Relaxed structures: Hf4Co2NiPd

In Hf4Co2NiPd, every Pd atom was replaced by Ir or Pt. Each began in the structure of Hf4Co2NiPd, and the atoms and the lattice relaxed within its symmetry.

Hf4Co2NiPd (Pmm2), relaxed in r2SCAN (VASP):
{"group": "Pmm2", "cell": {"a": 3.213, "b": 4.147, "c": 19.585}, "sites": [["Co", "1a", 0, 0, 0.141], ["Co", "1a", 0, 0, 0.6281], ["Co", "1c", 0.5, 0, 0.3856], ["Co", "1c", 0.5, 0, 0.8836], ["Hf", "1a", 0, 0, 0.0079], ["Hf", "1a", 0, 0, 0.4964], ["Hf", "1b", 0, 0.5, 0.3598], ["Hf", "1b", 0, 0.5, 0.8596], ["Hf", "1c", 0.5, 0, 0.253], ["Hf", "1c", 0.5, 0, 0.7515], ["Hf", "1d", 0.5, 0.5, 0.1179], ["Hf", "1d", 0.5, 0.5, 0.6011], ["Ni", "1b", 0, 0.5, 0.2252], ["Ni", "1d", 0.5, 0.5, 0.4674], ["Pd", "1b", 0, 0.5, 0.7178], ["Pd", "1d", 0.5, 0.5, 0.9753]]}

Hf4Co2NiPd (Pmm2), relaxed in PBEsol (VASP):
{"group": "Pmm2", "cell": {"a": 3.221, "b": 4.107, "c": 19.39}, "sites": [["Co", "1a", 0, 0, 0.1414], ["Co", "1a", 0, 0, 0.6279], ["Co", "1c", 0.5, 0, 0.3859], ["Co", "1c", 0.5, 0, 0.8837], ["Hf", "1a", 0, 0, 0.0083], ["Hf", "1a", 0, 0, 0.4966], ["Hf", "1b", 0, 0.5, 0.3596], ["Hf", "1b", 0, 0.5, 0.8595], ["Hf", "1c", 0.5, 0, 0.2533], ["Hf", "1c", 0.5, 0, 0.7518], ["Hf", "1d", 0.5, 0.5, 0.1177], ["Hf", "1d", 0.5, 0.5, 0.601], ["Ni", "1b", 0, 0.5, 0.225], ["Ni", "1d", 0.5, 0.5, 0.467], ["Pd", "1b", 0, 0.5, 0.7176], ["Pd", "1d", 0.5, 0.5, 0.9752]]}

Hf4Co2NiIr (Pmm2), relaxed in PBEsol (VASP):
{"group": "Pmm2", "cell": {"a": 3.169, "b": 4.174, "c": 19.29}, "sites": [["Co", "1a", 0, 0, 0.144], ["Co", "1a", 0, 0, 0.6267], ["Co", "1c", 0.5, 0, 0.386], ["Co", "1c", 0.5, 0, 0.8846], ["Hf", "1a", 0, 0, 0.0065], ["Hf", "1a", 0, 0, 0.4967], ["Hf", "1b", 0, 0.5, 0.3593], ["Hf", "1b", 0, 0.5, 0.8591], ["Hf", "1c", 0.5, 0, 0.2526], ["Hf", "1c", 0.5, 0, 0.7513], ["Hf", "1d", 0.5, 0.5, 0.1156], ["Hf", "1d", 0.5, 0.5, 0.6026], ["Ir", "1b", 0, 0.5, 0.7183], ["Ir", "1d", 0.5, 0.5, 0.9766], ["Ni", "1b", 0, 0.5, 0.2249], ["Ni", "1d", 0.5, 0.5, 0.4667]]}

Hf4Co2NiPt (Pmm2), relaxed in PBEsol (VASP):
{"group": "Pmm2", "cell": {"a": 3.255, "b": 4.098, "c": 19.349}, "sites": [["Co", "1a", 0, 0, 0.1431], ["Co", "1a", 0, 0, 0.6262], ["Co", "1c", 0.5, 0, 0.3859], ["Co", "1c", 0.5, 0, 0.8837], ["Hf", "1a", 0, 0, 0.009], ["Hf", "1a", 0, 0, 0.4961], ["Hf", "1b", 0, 0.5, 0.3595], ["Hf", "1b", 0, 0.5, 0.8595], ["Hf", "1c", 0.5, 0, 0.2536], ["Hf", "1c", 0.5, 0, 0.7522], ["Hf", "1d", 0.5, 0.5, 0.1179], ["Hf", "1d", 0.5, 0.5, 0.6007], ["Ni", "1b", 0, 0.5, 0.2252], ["Ni", "1d", 0.5, 0.5, 0.4659], ["Pt", "1b", 0, 0.5, 0.717], ["Pt", "1d", 0.5, 0.5, 0.9759]]}
